Relaxed structures: Fm-3m InTe(111) on R-3m Bi3Se4(0001)

1 cell of InTe(111) on 1 of Bi3Se4(0001), with [01-1] along [1-210]; the film is strained by −1.3% and −1.3% in the plane and +1.5% along its normal. The learned potential PET-MAD placed the film on the substrate, for up to three pairs of terminations. DFT then relaxed up to 6 Å on each side of the interface, with the rest of the substrate held and the rest of the film rigid, and the same atoms of each slab alone.

The interface (3 Bi, 4 In, 4 Se and 4 Te atoms), relaxed in r2SCAN+rVV10:
15
Lattice="4.327 0 0 -2.1635 3.7473 0 0 0 38.4" pbc="T T F"
Se 4.325 0.002 6.944
Bi 0.001 2.499 8.338
Se 2.163 1.25 10.322
Bi 0 0 11.953
Se 0.041 2.473 13.596
Bi 2.15 1.253 15.466
Se -2.062 3.684 16.969
In 0.011 2.484 18.901
Te 2.225 1.205 20.785
In -2.126 3.716 22.588
Te 0.031 2.471 24.456
In 2.195 1.222 26.273
Te -2.135 3.72 27.958
In 0.044 2.465 30.062
Te 2.206 1.214 31.473

The strained slab of Fm-3m InTe(111) alone (4 In and 4 Te atoms), relaxed in r2SCAN+rVV10:
8
Lattice="4.327 0 0 -2.1635 3.7473 0 0 0 25.92" pbc="T T F"
In -0.043 2.511 6.656
Te 2.161 1.239 8.592
In 2.149 3.743 10.425
Te -0.005 2.488 12.27
In 2.158 1.239 14.086
Te 2.155 3.737 15.771
In 0.008 2.483 17.875
Te 2.169 1.232 19.286

The interface (3 Bi, 4 In, 4 Se and 4 Te atoms), relaxed in r2SCAN+rVV10:
15
Lattice="4.327 0 0 -2.1635 3.7473 0 0 0 40.32" pbc="T T F"
Se 4.325 0.002 7.423
Bi 0.001 2.499 8.816
Se 2.163 1.25 10.801
Bi 0 0 12.432
Se 0.06 2.465 14.032
Bi 2.152 1.258 16.009
Se -2.098 3.712 17.391
Te 0.035 2.492 20.263
In 2.19 1.249 21.709
Te 0.011 0.023 23.748
In 0.005 2.527 25.462
Te 2.168 1.278 27.278
In 0.008 0.029 29.128
Te 0.006 2.527 30.943
In 2.171 1.284 32.922

The strained slab of Fm-3m InTe(111) alone (4 In and 4 Te atoms), relaxed in r2SCAN+rVV10:
8
Lattice="4.327 0 0 -2.1635 3.7473 0 0 0 25.92" pbc="T T F"
Te 0.005 2.544 6.631
In 2.162 1.299 8.057
Te 0.002 0.047 10.132
In -0.005 2.55 11.831
Te 2.158 1.301 13.647
In -0.002 0.052 15.498
Te -0.004 2.55 17.312
In 2.161 1.307 19.291
